Relaxed structures: TiMo5Al2

In TiMo5Al2, every Mo atom was replaced by Nb, Ta or W. Each began in the structure of TiMo5Al2, and the atoms and the lattice relaxed within its symmetry.

TiMo5Al2 (P-4m2), relaxed in PBEsol (our DFT code):
{"group": "P-4m2", "cell": {"a": 4.944, "c": 4.903}, "sites": [["Al", "2g", 0, 0.5, 0.2482], ["Mo", "1d", 0, 0, 0.5], ["Mo", "4k", 0.25, 0.5, 0.7474], ["Ti", "1a", 0, 0, 0]]}

TiMo5Al2 (P-4m2), relaxed in AM05 (VASP):
{"group": "P-4m2", "cell": {"a": 4.938, "c": 4.899}, "sites": [["Al", "2g", 0, 0.5, 0.2481], ["Mo", "1d", 0, 0, 0.5], ["Mo", "4k", 0.2501, 0.5, 0.7472], ["Ti", "1a", 0, 0, 0]]}

TiMo5Al2 (P-4m2), relaxed in vdW-DF2 (VASP):
{"group": "P-4m2", "cell": {"a": 5.083, "c": 5.035}, "sites": [["Al", "2g", 0, 0.5, 0.2482], ["Mo", "1d", 0, 0, 0.5], ["Mo", "4k", 0.2496, 0.5, 0.748], ["Ti", "1a", 0, 0, 0]]}

TiMo5Al2 (P-4m2), relaxed in SCAN (VASP):
{"group": "P-4m2", "cell": {"a": 4.961, "c": 4.925}, "sites": [["Al", "2g", 0, 0.5, 0.2483], ["Mo", "1d", 0, 0, 0.5], ["Mo", "4k", 0.2499, 0.5, 0.747], ["Ti", "1a", 0, 0, 0]]}

TiMo5Al2 (P-4m2), relaxed in HSE06 (our DFT code):
{"group": "P-4m2", "cell": {"a": 4.954, "c": 4.903}, "sites": [["Al", "2g", 0, 0.5, 0.2467], ["Mo", "1d", 0, 0, 0.5], ["Mo", "4k", 0.2496, 0.5, 0.7465], ["Ti", "1a", 0, 0, 0]]}

TiNb5Al2 (P-4m2), relaxed in PBEsol (our DFT code):
{"group": "P-4m2", "cell": {"a": 5.119, "c": 5.156}, "sites": [["Al", "2g", 0, 0.5, 0.2481], ["Nb", "1d", 0, 0, 0.5], ["Nb", "4k", 0.2468, 0.5, 0.7462], ["Ti", "1a", 0, 0, 0]]}

TiNb5Al2 (P-4m2), relaxed in AM05 (VASP):
{"group": "P-4m2", "cell": {"a": 5.141, "c": 5.145}, "sites": [["Al", "2g", 0, 0.5, 0.2484], ["Nb", "1d", 0, 0, 0.5], ["Nb", "4k", 0.2487, 0.5, 0.7463], ["Ti", "1a", 0, 0, 0]]}

TiNb5Al2 (P-4m2), relaxed in vdW-DF2 (VASP):
{"group": "P-4m2", "cell": {"a": 5.265, "c": 5.266}, "sites": [["Al", "2g", 0, 0.5, 0.2487], ["Nb", "1d", 0, 0, 0.5], ["Nb", "4k", 0.2488, 0.5, 0.7468], ["Ti", "1a", 0, 0, 0]]}

TiNb5Al2 (P-4m2), relaxed in HSE06 (our DFT code):
{"group": "P-4m2", "cell": {"a": 5.107, "c": 5.237}, "sites": [["Al", "2g", 0, 0.5, 0.2482], ["Nb", "1d", 0, 0, 0.5], ["Nb", "4k", 0.2426, 0.5, 0.7444], ["Ti", "1a", 0, 0, 0]]}

TiTa5Al2 (P-4m2), relaxed in r2SCAN (our DFT code):
{"group": "P-4m2", "cell": {"a": 5.184, "c": 5.13}, "sites": [["Al", "2g", 0, 0.5, 0.2488], ["Ta", "1d", 0, 0, 0.5], ["Ta", "4k", 0.2512, 0.5, 0.7445], ["Ti", "1a", 0, 0, 0]]}

TiTa5Al2 (P-4m2), relaxed in PBEsol (our DFT code):
{"group": "P-4m2", "cell": {"a": 5.155, "c": 5.093}, "sites": [["Al", "2g", 0, 0.5, 0.248], ["Ta", "1d", 0, 0, 0.5], ["Ta", "4k", 0.2512, 0.5, 0.7448], ["Ti", "1a", 0, 0, 0]]}

TiTa5Al2 (P-4m2), relaxed in AM05 (VASP):
{"group": "P-4m2", "cell": {"a": 5.152, "c": 5.089}, "sites": [["Al", "2g", 0, 0.5, 0.248], ["Ta", "1d", 0, 0, 0.5], ["Ta", "4k", 0.2514, 0.5, 0.7446], ["Ti", "1a", 0, 0, 0]]}

TiTa5Al2 (P-4m2), relaxed in vdW-DF2 (VASP):
{"group": "P-4m2", "cell": {"a": 5.295, "c": 5.219}, "sites": [["Al", "2g", 0, 0.5, 0.2483], ["Ta", "1d", 0, 0, 0.5], ["Ta", "4k", 0.251, 0.5, 0.7455], ["Ti", "1a", 0, 0, 0]]}

TiTa5Al2 (P-4m2), relaxed in HSE06 (our DFT code):
{"group": "P-4m2", "cell": {"a": 5.174, "c": 5.148}, "sites": [["Al", "2g", 0, 0.5, 0.2485], ["Ta", "1d", 0, 0, 0.5], ["Ta", "4k", 0.2503, 0.5, 0.7431], ["Ti", "1a", 0, 0, 0]]}

TiW5Al2 (P-4m2), relaxed in PBEsol (our DFT code):
{"group": "P-4m2", "cell": {"a": 4.982, "c": 4.902}, "sites": [["Al", "2g", 0, 0.5, 0.2442], ["Ti", "1a", 0, 0, 0], ["W", "1d", 0, 0, 0.5], ["W", "4k", 0.2498, 0.5, 0.7461]]}

TiW5Al2 (P-4m2), relaxed in AM05 (VASP):
{"group": "P-4m2", "cell": {"a": 4.956, "c": 4.893}, "sites": [["Al", "2g", 0, 0.5, 0.2442], ["Ti", "1a", 0, 0, 0], ["W", "1d", 0, 0, 0.5], ["W", "4k", 0.2497, 0.5, 0.7459]]}

TiW5Al2 (P-4m2), relaxed in vdW-DF2 (VASP):
{"group": "P-4m2", "cell": {"a": 5.118, "c": 5.026}, "sites": [["Al", "2g", 0, 0.5, 0.244], ["Ti", "1a", 0, 0, 0], ["W", "1d", 0, 0, 0.5], ["W", "4k", 0.2494, 0.5, 0.7466]]}

TiW5Al2 (P-4m2), relaxed in SCAN (VASP):
{"group": "P-4m2", "cell": {"a": 4.975, "c": 4.908}, "sites": [["Al", "2g", 0, 0.5, 0.2436], ["Ti", "1a", 0, 0, 0], ["W", "1d", 0, 0, 0.5], ["W", "4k", 0.2497, 0.5, 0.7448]]}

TiW5Al2 (P-4m2), relaxed in HSE06 (our DFT code):
{"group": "P-4m2", "cell": {"a": 5.001, "c": 4.903}, "sites": [["Al", "2g", 0, 0.5, 0.2423], ["Ti", "1a", 0, 0, 0], ["W", "1d", 0, 0, 0.5], ["W", "4k", 0.2497, 0.5, 0.745]]}

TiTa5Al2 (P-4m2), held on the lattice of TiMo5Al2, relaxed in r2SCAN (our DFT code):
{"group": "P-4m2", "cell": {"a": 4.972, "c": 4.933}, "sites": [["Al", "2g", 0, 0.5, 0.2483], ["Ta", "1d", 0, 0, 0.5], ["Ta", "4k", 0.2505, 0.5, 0.7477], ["Ti", "1a", 0, 0, 0]]}

TiTa5Al2 (P-4m2), held on the lattice of TiMo5Al2, relaxed in PBEsol (our DFT code):
{"group": "P-4m2", "cell": {"a": 4.944, "c": 4.903}, "sites": [["Al", "2g", 0, 0.5, 0.2477], ["Ta", "1d", 0, 0, 0.5], ["Ta", "4k", 0.2502, 0.5, 0.7479], ["Ti", "1a", 0, 0, 0]]}

TiTa5Al2 (P-4m2), held on the lattice of TiMo5Al2, relaxed in AM05 (VASP):
{"group": "P-4m2", "cell": {"a": 4.938, "c": 4.899}, "sites": [["Al", "2g", 0, 0.5, 0.2477], ["Ta", "1d", 0, 0, 0.5], ["Ta", "4k", 0.2503, 0.5, 0.7478], ["Ti", "1a", 0, 0, 0]]}

TiTa5Al2 (P-4m2), held on the lattice of TiMo5Al2, relaxed in vdW-DF2 (VASP):
{"group": "P-4m2", "cell": {"a": 5.083, "c": 5.035}, "sites": [["Al", "2g", 0, 0.5, 0.2482], ["Ta", "1d", 0, 0, 0.5], ["Ta", "4k", 0.2503, 0.5, 0.7483], ["Ti", "1a", 0, 0, 0]]}

TiTa5Al2 (P-4m2), held on the lattice of TiMo5Al2, relaxed in HSE06 (our DFT code):
{"group": "P-4m2", "cell": {"a": 4.954, "c": 4.903}, "sites": [["Al", "2g", 0, 0.5, 0.2482], ["Ta", "1d", 0, 0, 0.5], ["Ta", "4k", 0.2505, 0.5, 0.7474], ["Ti", "1a", 0, 0, 0]]}
